Relaxed structures: In0.5625Al0.4375As/In0.25Ga0.75As0.25Sb0.75 on InP(001)

Each layer is strained to the substrate's lattice, and an alloy is one quasirandom cell.

Bulk In0.25Ga0.75As0.25Sb0.75, strained in its (001) plane (4 As, 12 Ga, 4 In and 12 Sb atoms), relaxed in r2SCAN+rVV10:
32
Lattice="8.3226 0 0 0 8.3226 0 0 0 12.6068" pbc="T T T"
Ga 0.065 4.218 0.9
Ga 4.099 4.216 0.866
In 4.285 8.289 0.881
In 8.174 8.285 0.936
As 2.112 4.266 2.327
Sb 6.214 4.184 2.425
Sb 2.098 8.234 2.503
As 6.193 8.319 2.641
Ga 6.154 2.045 4.002
In 2.171 2.219 3.977
Ga 2.178 6.121 3.985
Ga 6.146 6.288 3.996
As 4.177 6.21 5.463
Sb 8.312 6.211 5.466
As 4.252 2.085 5.556
Sb 8.243 2.084 5.57
Ga 4.215 4.174 6.9
Ga 4.193 8.284 6.9
Ga 8.275 4.183 7.075
Ga 8.304 8.275 7.066
Sb 2.122 4.226 8.486
Sb 2.125 8.24 8.514
Sb 6.201 4.17 8.601
Sb 6.211 8.313 8.641
In 2.089 2.079 10.2
Ga 6.23 2.127 10.21
Ga 2.097 6.227 10.162
Ga 6.229 6.201 10.195
Sb 0.001 6.177 11.75
Sb 4.162 6.171 11.752
Sb 4.242 2.171 11.879
Sb 8.24 2.163 11.887

A superlattice of the two layers (11 Al, 32 As, 17 Ga, 20 In and 16 Sb atoms), relaxed in r2SCAN:
96
Lattice="8.3226 0 0 0 8.3226 0 0 0 36.6402" pbc="T T T"
Al 4.214 4.186 0.663
In 4.174 8.287 0.66
In 8.263 4.193 0.85
In 8.318 8.266 0.85
As 2.219 4.254 2.14
As 6.088 4.176 2.288
As 2.136 8.229 2.325
As 6.192 8.308 2.389
In 2.121 2.139 3.712
Al 6.202 2.118 3.686
Al 2.123 6.18 3.672
Al 6.2 6.203 3.7
As 0.003 6.123 5.008
As 8.207 2.184 5.123
As 4.156 6.135 5.086
As 4.283 2.175 5.201
Al 4.193 4.191 6.595
Al 8.288 4.191 6.556
In 4.192 8.282 6.595
In 8.282 8.281 6.559
As 2.073 4.164 7.888
As 6.247 4.276 8.001
As 2.076 0.003 8.09
As 6.236 8.217 8.206
In 2.1 2.141 9.576
In 6.225 2.14 9.575
In 2.098 6.188 9.576
Al 6.227 6.189 9.573
As 8.212 6.225 10.998
As 0.002 2.083 11.116
As 4.275 6.128 11.086
As 4.163 2.186 11.203
Al 4.189 4.193 12.618
In 8.296 4.193 12.624
In 4.209 8.285 12.63
In 8.269 8.278 12.63
As 2.177 4.28 14.044
As 6.145 4.16 14.128
As 2.074 8.205 14.152
As 6.243 0.01 14.314
In 2.083 2.111 15.543
Al 6.231 2.162 15.59
Al 2.089 6.208 15.567
Al 6.232 6.173 15.556
As 8.308 6.133 16.926
As 4.173 6.15 16.916
As 4.245 2.192 17.026
As 8.233 2.203 17.039
Ga 4.113 4.208 18.436
In 4.265 8.3 18.422
Ga 0.049 4.208 18.49
In 8.191 8.296 18.462
As 2.115 4.26 19.898
Sb 6.209 4.174 20.022
Sb 2.094 8.237 20.067
As 6.197 8.32 20.176
Ga 6.155 2.026 21.577
In 2.171 2.217 21.551
Ga 2.177 6.12 21.554
Ga 6.148 6.3 21.563
As 4.178 6.216 23.041
Sb 8.312 6.215 23.045
As 4.252 2.082 23.138
Sb 8.243 2.08 23.152
Ga 4.216 4.175 24.489
Ga 4.194 8.286 24.492
Ga 8.276 4.184 24.659
Ga 8.307 8.275 24.655
Sb 2.117 4.226 26.083
Sb 2.124 8.24 26.11
Sb 6.207 4.173 26.197
Sb 6.216 8.315 26.236
In 2.082 2.075 27.805
Ga 6.237 2.127 27.814
Ga 2.091 6.229 27.767
Ga 6.234 6.205 27.8
Sb 0 6.19 29.375
Sb 4.162 6.173 29.353
Sb 4.243 2.172 29.478
Sb 8.239 2.152 29.511
Ga 0.068 4.217 31.123
Ga 4.102 4.216 31.076
In 4.282 8.292 31.093
In 8.173 8.287 31.205
As 2.121 4.26 32.545
Sb 6.211 4.191 32.645
Sb 2.123 8.238 32.756
As 6.161 0.002 32.893
Ga 6.129 2.066 34.248
In 2.201 2.235 34.229
Ga 2.209 6.102 34.219
Ga 6.126 6.279 34.244
Sb 0.006 6.215 35.647
As 4.175 6.122 35.744
Sb 8.241 2.08 35.765
As 4.258 2.189 35.851
